Relaxed structures: Im-3m K(110) on Pm-3m TiRe(110)

2 cells of K(110) on 3 of TiRe(110), with [001] along [1-11]; the film is strained by +1.1% and +1.1% in the plane and −0.6% along its normal. The learned potential PET-MAD placed the film on the substrate, for up to three pairs of terminations. DFT then relaxed up to 6 Å on each side of the interface, with the rest of the substrate held and the rest of the film rigid, and the same atoms of each slab alone.

The interface (K8Re18Ti18), relaxed in r2SCAN+rVV10:
44
Lattice="3.0969 4.3797 0 -6.1938 4.3797 0 0 0 38.4" pbc="T T F"
Ti 0.002 2.188 6.617
Ti -3.095 6.567 6.617
Ti 0.002 6.567 6.617
Re -4.645 4.374 6.696
Re -1.548 4.374 6.696
Re 1.549 4.374 6.696
Re -1.547 2.188 8.751
Ti -6.192 4.378 8.813
Ti -3.095 4.378 8.813
Ti 0.002 4.378 8.813
Re -4.644 6.568 8.751
Re -1.547 6.568 8.751
Ti -0.001 2.19 10.962
Re -4.645 4.379 10.972
Re -1.548 4.379 10.972
Re 1.549 4.379 10.972
Ti -3.098 6.569 10.962
Ti -0.001 6.569 10.962
Re -1.548 2.189 13.143
Ti -3.097 4.38 13.148
Ti 3.097 4.379 13.148
Re -4.642 6.568 13.148
Re -1.553 6.57 13.148
Ti 0 4.379 13.153
Ti -3.101 2.195 15.321
Ti 0.005 2.183 15.325
Ti -3.097 6.571 15.332
Re -4.646 4.38 15.359
Re -1.547 4.383 15.358
Re 1.548 4.376 15.358
Re -1.572 2.185 17.495
Re 1.439 2.176 17.528
Ti -0.003 4.361 17.498
Ti -3.083 4.456 17.48
Re -1.415 6.587 17.525
Ti -3.108 8.702 17.482
K -3.016 6.563 20.608
K -1.443 2.188 20.658
K -4.768 4.496 24.454
K -0.12 4.498 24.48
K -1.631 2.272 28.242
K -3.179 6.652 28.242
K -4.726 4.461 31.963
K -0.081 4.461 31.963

The strained slab of Im-3m K(110) alone (K8), relaxed in r2SCAN+rVV10:
8
Lattice="3.0969 4.3797 0 -6.1938 4.3797 0 0 0 25.6" pbc="T T F"
K -2.943 6.503 7.245
K -1.402 2.127 7.254
K -4.765 4.492 10.942
K -0.118 4.491 10.946
K -1.637 2.265 14.635
K -3.186 6.644 14.635
K -4.733 4.453 18.355
K -0.088 4.453 18.355
